Relaxed structures from a DFT study of SiHF3 adsorbed on Ru/Si-terminated CsCl-type RuSi(110)

They can include metastable forms and reference structures, such as a clean host or a free molecule. Learned potentials proposed many of the starting structures, and made any amorphous part.

A slab (F3HRu32Si33), relaxed in rev-vdW-DF2 with the first 32 atoms held:
69
Lattice="10.1525 0 0 -3.3842 9.5719 0 0 0 25" pbc="T T F"
Ru 0.846 1.196 6
Si 3.384 1.196 6
Ru 5.922 1.196 6
Si 8.46 1.196 6
Si 0 3.59 6
Ru 2.538 3.59 6
Si 5.076 3.59 6
Ru 7.614 3.59 6
Ru -0.846 5.982 6
Si 1.692 5.982 6
Ru 4.23 5.982 6
Si 6.768 5.982 6
Si -1.692 8.375 6
Ru 0.846 8.375 6
Si 3.384 8.375 6
Ru 5.922 8.375 6
Si 0 0 8.072
Ru 2.538 0 8.072
Si 5.076 0 8.072
Ru 7.614 0 8.072
Ru -0.846 2.393 8.072
Si 1.692 2.393 8.072
Ru 4.23 2.393 8.072
Si 6.768 2.393 8.072
Si -1.692 4.786 8.072
Ru 0.846 4.786 8.072
Si 3.384 4.786 8.072
Ru 5.922 4.786 8.072
Ru -2.538 7.179 8.072
Si 0 7.179 8.072
Ru 2.538 7.179 8.072
Si 5.076 7.179 8.072
Ru 0.846 1.197 10.091
Ru 5.922 1.197 10.091
Ru 2.54 3.589 10.091
Ru 7.614 3.59 10.091
Ru -0.846 5.982 10.09
Ru 4.232 5.981 10.091
Ru 0.846 8.376 10.09
Ru 5.921 8.376 10.091
Si 3.384 1.196 10.182
Si 8.461 1.196 10.184
Si 0 3.589 10.184
Si 5.077 3.589 10.184
Si 1.691 5.983 10.183
Si 6.769 5.983 10.182
Si -1.692 8.376 10.182
Si 3.384 8.376 10.184
Ru 2.537 0 12.126
Ru 7.613 -0.001 12.127
Ru -0.846 2.394 12.127
Ru 4.23 2.391 12.127
Ru 0.847 4.786 12.126
Ru 5.924 4.787 12.127
Ru -2.538 7.18 12.125
Ru 2.538 7.178 12.126
Si -0.001 0.001 12.273
Si 1.691 2.393 12.274
Si 6.771 2.392 12.263
Si -1.688 4.79 12.272
Si 3.383 4.787 12.257
Si 0 7.179 12.275
Si 5.076 7.181 12.274
Si 1.69 9.567 12.272
F 4.591 2.366 15.528
F 6.053 4.484 15.525
H 3.547 4.65 15.739
Si 4.717 3.843 16.099
F 4.865 3.744 17.674

A slab (F3HRu32Si33), relaxed in rev-vdW-DF2 with the first 32 atoms held:
69
Lattice="10.1525 0 0 -3.3842 9.5719 0 0 0 25" pbc="T T F"
Ru 0.846 1.196 6
Si 3.384 1.196 6
Ru 5.922 1.196 6
Si 8.46 1.196 6
Si 0 3.59 6
Ru 2.538 3.59 6
Si 5.076 3.59 6
Ru 7.614 3.59 6
Ru -0.846 5.982 6
Si 1.692 5.982 6
Ru 4.23 5.982 6
Si 6.768 5.982 6
Si -1.692 8.375 6
Ru 0.846 8.375 6
Si 3.384 8.375 6
Ru 5.922 8.375 6
Si 0 0 8.072
Ru 2.538 0 8.072
Si 5.076 0 8.072
Ru 7.614 0 8.072
Ru -0.846 2.393 8.072
Si 1.692 2.393 8.072
Ru 4.23 2.393 8.072
Si 6.768 2.393 8.072
Si -1.692 4.786 8.072
Ru 0.846 4.786 8.072
Si 3.384 4.786 8.072
Ru 5.922 4.786 8.072
Ru -2.538 7.179 8.072
Si 0 7.179 8.072
Ru 2.538 7.179 8.072
Si 5.076 7.179 8.072
Ru 0.848 1.188 10.094
Si 8.483 1.228 10.148
Ru 2.539 3.59 10.082
Ru 7.606 3.589 10.094
Ru -0.845 5.983 10.082
Ru 4.228 5.991 10.1
Ru 0.855 8.376 10.099
Si 3.378 1.197 10.182
Ru 5.981 1.154 10.152
Si 0.001 3.59 10.173
Si 5.072 3.597 10.18
Si 1.689 5.978 10.183
Si 6.772 5.977 10.182
Si 3.357 8.337 10.155
Si -1.683 8.374 10.18
Ru 5.863 8.416 10.152
Ru 4.224 2.403 12.114
Ru 9.296 2.378 12.113
Ru 0.837 4.773 12.114
Ru 5.915 4.79 12.133
Ru -2.526 7.176 12.114
Ru 2.542 7.184 12.138
Ru -0.839 9.566 12.133
Si 5.057 0.033 12.241
Si 6.743 2.425 12.243
Si 5.114 7.171 12.24
Si -3.345 9.558 12.244
Si 1.694 2.387 12.285
Si 3.377 4.772 12.269
Si 8.454 4.786 12.285
Si -0.01 7.168 12.269
Ru 4.23 9.57 12.403
H 8.148 0.761 13.751
Si 3.744 8.88 14.613
F 2.802 7.546 14.708
F 6.314 0.366 15.496
F 5.015 8.467 15.495

A slab (F3HRu32Si33), relaxed in rev-vdW-DF2 with the first 32 atoms held:
69
Lattice="10.1525 0 0 -3.3842 9.5719 0 0 0 25" pbc="T T F"
Ru 0.846 1.196 6
Si 3.384 1.196 6
Ru 5.922 1.196 6
Si 8.46 1.196 6
Si 0 3.59 6
Ru 2.538 3.59 6
Si 5.076 3.59 6
Ru 7.614 3.59 6
Ru -0.846 5.982 6
Si 1.692 5.982 6
Ru 4.23 5.982 6
Si 6.768 5.982 6
Si -1.692 8.375 6
Ru 0.846 8.375 6
Si 3.384 8.375 6
Ru 5.922 8.375 6
Si 0 0 8.072
Ru 2.538 0 8.072
Si 5.076 0 8.072
Ru 7.614 0 8.072
Ru -0.846 2.393 8.072
Si 1.692 2.393 8.072
Ru 4.23 2.393 8.072
Si 6.768 2.393 8.072
Si -1.692 4.786 8.072
Ru 0.846 4.786 8.072
Si 3.384 4.786 8.072
Ru 5.922 4.786 8.072
Ru -2.538 7.179 8.072
Si 0 7.179 8.072
Ru 2.538 7.179 8.072
Si 5.076 7.179 8.072
Ru 0.846 1.196 10.091
Ru 5.923 1.196 10.091
Ru 2.539 3.59 10.091
Ru 7.614 3.59 10.09
Ru -0.846 5.983 10.09
Ru 4.23 5.983 10.091
Ru 0.846 8.375 10.091
Ru 5.921 8.376 10.091
Si 3.384 1.197 10.184
Si 8.461 1.197 10.182
Si 0 3.59 10.183
Si 5.076 3.59 10.184
Si 1.692 5.982 10.182
Si 6.769 5.982 10.183
Si -1.692 8.376 10.184
Si 3.384 8.376 10.184
Ru 7.615 0.001 12.127
Ru -0.846 2.394 12.126
Ru 4.231 2.393 12.127
Ru 0.846 4.785 12.126
Ru 5.922 4.786 12.126
Ru -2.539 7.18 12.126
Ru 2.538 7.178 12.127
Ru -0.846 9.571 12.127
Si 0.001 0.001 12.274
Si 5.074 0.001 12.264
Si 1.693 2.392 12.273
Si 6.77 2.396 12.272
Si -1.692 4.786 12.274
Si 3.384 4.785 12.275
Si -0.003 7.176 12.272
Si 5.077 7.178 12.264
F 7.273 0.058 15.57
F 2.336 7.572 15.583
F 4.886 7.263 15.76
Si 3.669 8.185 16.188
H 3.576 8.264 17.65

A slab (F3HRu32Si33), relaxed in rev-vdW-DF2 with the first 32 atoms held:
69
Lattice="10.1525 0 0 -3.3842 9.5719 0 0 0 25" pbc="T T F"
Ru 0.846 1.196 6
Si 3.384 1.196 6
Ru 5.922 1.196 6
Si 8.46 1.196 6
Si 0 3.59 6
Ru 2.538 3.59 6
Si 5.076 3.59 6
Ru 7.614 3.59 6
Ru -0.846 5.982 6
Si 1.692 5.982 6
Ru 4.23 5.982 6
Si 6.768 5.982 6
Si -1.692 8.375 6
Ru 0.846 8.375 6
Si 3.384 8.375 6
Ru 5.922 8.375 6
Si 0 0 8.072
Ru 2.538 0 8.072
Si 5.076 0 8.072
Ru 7.614 0 8.072
Ru -0.846 2.393 8.072
Si 1.692 2.393 8.072
Ru 4.23 2.393 8.072
Si 6.768 2.393 8.072
Si -1.692 4.786 8.072
Ru 0.846 4.786 8.072
Si 3.384 4.786 8.072
Ru 5.922 4.786 8.072
Ru -2.538 7.179 8.072
Si 0 7.179 8.072
Ru 2.538 7.179 8.072
Si 5.076 7.179 8.072
Ru 0.846 1.197 10.09
Ru 5.921 1.198 10.091
Ru 2.538 3.59 10.091
Ru 7.613 3.59 10.091
Ru -0.845 5.982 10.091
Ru 4.231 5.982 10.091
Ru 0.847 8.375 10.091
Ru 5.922 8.375 10.09
Si 3.384 1.196 10.182
Si 8.462 1.196 10.183
Si 0 3.59 10.184
Si 5.075 3.591 10.184
Si 1.692 5.983 10.184
Si 6.769 5.983 10.183
Si -1.692 8.376 10.182
Si 3.384 8.375 10.184
Ru 2.538 -0.001 12.126
Ru 7.614 0 12.126
Ru -0.846 2.393 12.126
Ru 4.229 2.392 12.127
Ru 0.846 4.785 12.127
Ru 5.923 4.788 12.128
Ru -2.537 7.18 12.126
Ru 2.539 7.18 12.127
Si 0 0 12.275
Si 1.688 2.39 12.272
Si 6.77 2.392 12.257
Si -1.69 4.786 12.274
Si 3.382 4.788 12.263
Si 0.001 7.178 12.273
Si 5.079 7.184 12.272
Si 1.693 9.571 12.274
F 4.093 2.674 15.524
F 5.614 4.75 15.532
H 6.592 2.437 15.739
Si 5.445 3.276 16.101
F 5.3 3.377 17.675

A slab (F3HRu32Si33), relaxed in rev-vdW-DF2 with the first 32 atoms held:
69
Lattice="10.1525 0 0 -3.3842 9.5719 0 0 0 25" pbc="T T F"
Ru 0.846 1.196 6
Si 3.384 1.196 6
Ru 5.922 1.196 6
Si 8.46 1.196 6
Si 0 3.59 6
Ru 2.538 3.59 6
Si 5.076 3.59 6
Ru 7.614 3.59 6
Ru -0.846 5.982 6
Si 1.692 5.982 6
Ru 4.23 5.982 6
Si 6.768 5.982 6
Si -1.692 8.375 6
Ru 0.846 8.375 6
Si 3.384 8.375 6
Ru 5.922 8.375 6
Si 0 0 8.072
Ru 2.538 0 8.072
Si 5.076 0 8.072
Ru 7.614 0 8.072
Ru -0.846 2.393 8.072
Si 1.692 2.393 8.072
Ru 4.23 2.393 8.072
Si 6.768 2.393 8.072
Si -1.692 4.786 8.072
Ru 0.846 4.786 8.072
Si 3.384 4.786 8.072
Ru 5.922 4.786 8.072
Ru -2.538 7.179 8.072
Si 0 7.179 8.072
Ru 2.538 7.179 8.072
Si 5.076 7.179 8.072
Ru 0.845 1.197 10.09
Ru 5.922 1.196 10.09
Ru 2.538 3.59 10.091
Ru 7.614 3.59 10.091
Ru -0.846 5.982 10.09
Ru 4.23 5.982 10.091
Ru 0.847 8.375 10.091
Ru 5.923 8.374 10.09
Si 3.384 1.197 10.183
Si 8.461 1.197 10.183
Si -0.001 3.59 10.183
Si 5.076 3.59 10.184
Si 1.692 5.982 10.183
Si 6.769 5.982 10.184
Si -1.692 8.376 10.183
Si 3.385 8.375 10.182
Ru 2.538 0.001 12.125
Ru 7.616 0 12.125
Ru 4.23 2.392 12.126
Ru 9.305 2.393 12.126
Ru 0.845 4.785 12.126
Ru 5.92 4.787 12.127
Ru -2.536 7.178 12.127
Ru 2.538 7.18 12.126
Si 0 0.001 12.274
Si 5.076 0 12.266
Si 1.691 2.392 12.274
Si 6.767 2.393 12.274
Si 3.382 4.782 12.27
Si 8.459 4.786 12.275
Si 0 7.18 12.268
Si 5.08 7.182 12.27
F 2.877 6.888 15.526
F 0.32 7.037 15.744
H 1.736 9.118 15.792
Si 1.689 7.707 16.189
F 1.817 7.563 17.762
